Relaxed crystal structures

Sc2In4O9 (P-3c1), relaxed in r2SCANh:
{"group": "P-3c1", "cell": {"a": 5.425, "c": 14.487}, "sites": [["Sc", "4c", 0, 0, 0.1448], ["In", "4d", "1/3", "2/3", 0.0233], ["In", "4d", "1/3", "2/3", 0.3098], ["O", "6f", 0.2907, 0, 0.25], ["O", "12g", 0.0358, 0.3609, 0.9161]]}

La4Ga2O9 (P21/c), relaxed in r2SCANh:
{"group": "P2_1/c", "cell": {"a": 7.973, "b": 11.192, "c": 11.601, "beta": 109.5}, "sites": [["La", "4e", 0.0222, 0.0982, 0.2867], ["La", "4e", 0.1664, 0.6233, 0.5734], ["La", "4e", 0.3359, 0.1242, 0.9149], ["La", "4e", 0.4745, 0.5847, 0.1916], ["Ga", "4e", 0.1535, 0.1895, 0.6186], ["Ga", "4e", 0.2786, 0.6923, 0.8704], ["O", "4e", 0.0706, 0.0094, 0.8991], ["O", "4e", 0.066, 0.7476, 0.883], ["O", "4e", 0.137, 0.228, 0.463], ["O", "4e", 0.2039, 0.0372, 0.6777], ["O", "4e", 0.2675, 0.7195, 0.2336], ["O", "4e", 0.2769, 0.5368, 0.8237], ["O", "4e", 0.2846, 0.2183, 0.2487], ["O", "4e", 0.4245, 0.0017, 0.105], ["O", "4e", 0.4232, 0.7328, 0.0221]]}

Sc4In2O9 (P-3c1), relaxed in r2SCANh:
{"group": "P-3c1", "cell": {"a": 5.37, "c": 14.378}, "sites": [["Sc", "4d", "1/3", "2/3", 0.022], ["Sc", "4d", "1/3", "2/3", 0.3117], ["In", "4c", 0, 0, 0.1427], ["O", "6f", 0.3065, 0, 0.25], ["O", "12g", 0.0341, 0.376, 0.9177]]}

Ba4Nb2O9 (P63/m), relaxed in r2SCANh:
{"group": "P6_3/m", "cell": {"a": 6.077, "c": 16.525}, "sites": [["Ba", "2a", 0, 0, 0.25], ["Ba", "2b", 0, 0, 0], ["Ba", "4f", "1/3", "2/3", 0.1352], ["Nb", "4f", "1/3", "2/3", 0.6592], ["O", "6h", 0.4739, 0.0438, 0.25], ["O", "12i", 0.1108, 0.3558, 0.6089]]}
